Relaxed surfaces of MgAs2O5 (P-1)

Miller indices refer to the conventional cell with roughly a = 10.0 Å, b = 5.0 Å, c = 11.9 Å, alpha = 82.7°, beta = 90.0°, gamma = 120.0°. A slab's termination, or an adsorbate's site, needn't be the most stable one. Unless it was free, the lattice is the bulk crystal's, which may come from another functional.

A (001) slab (8 As, 4 Mg and 20 O atoms), relaxed in r2SCAN with the first 20 atoms held:
32
Lattice="5.0213 0 0 0.0735 8.7406 0 0 0 25.815" pbc="T T F"
As 3.796 2.186 11.242
As 1.299 6.554 11.242
O 0.384 2.194 11.73
O 3.004 3.581 11.741
O 0.492 5.165 11.742
O 2.913 6.557 11.721
O 2.984 0.791 11.757
O 0.507 7.949 11.754
Mg 1.261 0.732 12.895
Mg 1.29 3.642 12.905
Mg 3.805 5.098 12.91
Mg 3.834 8.008 12.92
O 4.588 0.792 14.061
O 2.182 2.184 14.094
O 4.603 3.576 14.073
O 2.09 5.159 14.074
O 4.711 6.547 14.085
O 2.111 7.95 14.058
As 3.796 2.186 14.573
As 1.299 6.555 14.573
As 4.313 1.152 8.133
As 0.732 7.586 8.136
O 1.012 0.601 8.468
O 4.03 8.139 8.46
O 3.802 2.16 9.507
O 1.238 6.576 9.507
O 3.856 2.165 16.308
O 1.292 6.58 16.308
O 4.083 8.14 17.347
O 1.065 0.602 17.355
As 4.363 1.155 17.679
As 0.782 7.588 17.682

A (010) slab (24 As, 12 Mg and 60 O atoms), relaxed in r2SCAN:
96
Lattice="10.0439 0 0 -0.091 11.612 0 0 0 26.0462" pbc="T T F"
O 8.462 1.166 7.138
O 3.447 1.141 7.178
O 6.475 10.228 7.366
O 1.442 10.285 7.358
Mg 4.921 11.515 7.363
Mg 9.935 11.562 7.359
As 1.323 7.339 7.678
O 2.017 5.791 8.121
As 8.241 6.926 8.198
O 2.505 3.388 8.359
O 6.021 1.161 8.513
As 2.601 1.678 8.509
As 7.63 1.679 8.487
O 7.582 3.408 8.53
O 0.989 1.146 8.561
O 9.903 7.336 8.727
O 3.929 10.453 8.716
O 8.951 10.452 8.683
As 7.336 9.945 8.768
As 2.308 9.976 8.765
O -0.019 4.277 8.872
O 2.327 8.248 8.886
O 7.381 8.24 9.09
As 1.664 4.603 9.397
O 7.886 5.827 9.546
As 8.536 4.195 9.877
O 3.351 1.286 9.973
O 8.389 1.258 9.95
Mg 0.019 0.124 10.149
Mg 5.034 0.147 10.14
O 1.592 10.574 10.169
O 6.613 10.573 10.158
O 0.831 1.447 11.539
O 5.861 1.433 11.518
Mg 2.533 0.252 11.568
Mg 7.555 0.262 11.563
O 4.152 10.709 11.721
O 9.164 10.715 11.738
As 8.973 7.753 11.917
O 9.612 6.148 12.323
As 5.806 7.317 12.379
O 0.056 3.743 12.714
O 5.124 3.755 12.803
O 3.468 1.528 12.922
O 8.48 1.516 12.943
As 0.038 2.032 12.905
As 5.07 2.034 12.876
O 7.469 7.702 12.91
O 7.581 4.65 13.136
As 4.968 10.32 13.141
O 1.537 10.824 13.124
O 6.57 10.836 13.103
O 9.925 8.597 13.243
As -0.064 10.318 13.171
O 4.95 8.609 13.332
As 9.244 5.035 13.668
O 5.438 6.204 13.723
As 6.077 4.599 14.129
O 0.854 1.643 14.325
O 5.886 1.637 14.308
Mg 2.564 0.488 14.478
Mg 7.586 0.477 14.483
O 4.174 10.905 14.507
O 9.189 10.919 14.528
Mg 0.063 0.593 15.906
Mg 5.077 0.616 15.897
O 3.413 1.778 15.877
O 8.437 1.779 15.889
O 1.654 11.066 16.073
O 6.66 11.094 16.096
As 6.514 8.157 16.169
O 7.163 6.525 16.5
As 3.341 7.749 16.649
O 7.669 4.112 16.956
O 2.679 4.104 17.16
O 5.024 8.075 17.174
O 1.077 1.899 17.33
As 2.698 2.376 17.281
As 7.714 2.407 17.279
O 5.146 5.016 17.32
O 6.098 1.9 17.363
O 7.468 8.944 17.516
As 2.405 10.674 17.537
O 4.017 11.206 17.485
O 9.029 11.191 17.533
As 7.42 10.673 17.559
O 2.5 8.964 17.687
As 6.809 5.426 17.848
O 2.988 6.561 17.925
As 3.682 5.013 18.368
Mg 0.085 0.837 18.684
Mg 5.114 0.79 18.687
O 3.564 2.067 18.688
O 8.574 2.124 18.68
O 1.558 11.211 18.868
O 6.588 11.186 18.908
